Relaxed structures: Zr6N

A uniaxial stress strained Zr6N along [11-20]. Positive strain is tensile. The atoms and the rest of the lattice relaxed, so that the only stress is the imposed one.

Zr6N (P-31m), relaxed in PBEsol (Quantum ESPRESSO):
{"group": "P-31m", "cell": {"a": 5.609, "c": 5.117}, "sites": [["N", "1a", 0, 0, 0], ["Zr", "6k", 0, 0.3266, 0.2493]]}

Zr6N (P-31m), -1% uniaxial strain along [11-20], relaxed in r2SCAN (VASP):
{"group": "C2/m", "cell": {"a": 5.628, "b": 9.876, "c": 5.194, "beta": 90.05}, "sites": [["N", "2a", 0, 0, 0], ["Zr", "4i", 0.1751, 0.5, 0.2513], ["Zr", "8j", 0.1647, 0.1626, 0.2491]]}

Zr6N (P-31m), -1% uniaxial strain along [11-20], relaxed in PBEsol (Quantum ESPRESSO):
{"group": "C2/m", "cell": {"a": 5.553, "b": 9.746, "c": 5.131, "beta": 90.1}, "sites": [["N", "2a", 0, 0, 0], ["Zr", "4i", 0.1742, 0.5, 0.2513], ["Zr", "8j", 0.1653, 0.1631, 0.2487]]}

Zr6N (P-31m), -0.5% uniaxial strain along [11-20], relaxed in r2SCAN (VASP):
{"group": "C2/m", "cell": {"a": 5.656, "b": 9.861, "c": 5.188, "beta": 90.02}, "sites": [["N", "2a", 0, 0, 0], ["Zr", "4i", 0.1747, 0.5, 0.2504], ["Zr", "8j", 0.1638, 0.1627, 0.2493]]}

Zr6N (P-31m), -0.5% uniaxial strain along [11-20], relaxed in PBEsol (Quantum ESPRESSO):
{"group": "C2/m", "cell": {"a": 5.581, "b": 9.73, "c": 5.124, "beta": 90.04}, "sites": [["N", "2a", 0, 0, 0], ["Zr", "4i", 0.1738, 0.5, 0.2503], ["Zr", "8j", 0.1643, 0.1632, 0.249]]}

Zr6N (P-31m), +0.5% uniaxial strain along [11-20], relaxed in r2SCAN (VASP):
{"group": "C2/m", "cell": {"a": 5.713, "b": 9.831, "c": 5.175, "beta": 90.02}, "sites": [["N", "2a", 0, 0, 0], ["Zr", "4i", 0.1742, 0.5, 0.7513], ["Zr", "8j", 0.1618, 0.1629, 0.7503]]}

Zr6N (P-31m), +0.5% uniaxial strain along [11-20], relaxed in PBEsol (Quantum ESPRESSO):
{"group": "C2/m", "cell": {"a": 5.637, "b": 9.699, "c": 5.11, "beta": 90.03}, "sites": [["N", "2a", 0, 0, 0], ["Zr", "4i", 0.1732, 0.5, 0.7516], ["Zr", "8j", 0.1623, 0.1634, 0.7504]]}

Zr6N (P-31m), +1% uniaxial strain along [11-20], relaxed in r2SCAN (VASP):
{"group": "C2/m", "cell": {"a": 5.741, "b": 9.817, "c": 5.169, "beta": 90.03}, "sites": [["N", "2a", 0, 0, 0], ["Zr", "4i", 0.174, 0.5, 0.752], ["Zr", "8j", 0.1609, 0.163, 0.7501]]}

Zr6N (P-31m), +1% uniaxial strain along [11-20], relaxed in PBEsol (Quantum ESPRESSO):
{"group": "C2/m", "cell": {"a": 5.665, "b": 9.684, "c": 5.104, "beta": 90.08}, "sites": [["N", "2a", 0, 0, 0], ["Zr", "4i", 0.1729, 0.5, 0.7524], ["Zr", "8j", 0.1613, 0.1635, 0.7502]]}

Zr6N (P-31m), +1% uniaxial strain along [11-20], other dimensions held, relaxed in r2SCAN (VASP):
{"group": "C2/m", "cell": {"a": 5.741, "b": 9.846, "c": 5.181, "beta": 90.0}, "sites": [["N", "2a", 0, 0, 0], ["Zr", "4i", 0.1744, 0.5, 0.248], ["Zr", "8j", 0.1612, 0.1628, 0.2495]]}

Zr6N (P-31m), +1% uniaxial strain along [11-20], other dimensions held, relaxed in PBEsol (Quantum ESPRESSO):
{"group": "C2/m", "cell": {"a": 5.665, "b": 9.715, "c": 5.117, "beta": 90.0}, "sites": [["N", "2a", 0, 0, 0], ["Zr", "4i", 0.1734, 0.5, 0.2477], ["Zr", "8j", 0.1617, 0.1633, 0.2495]]}
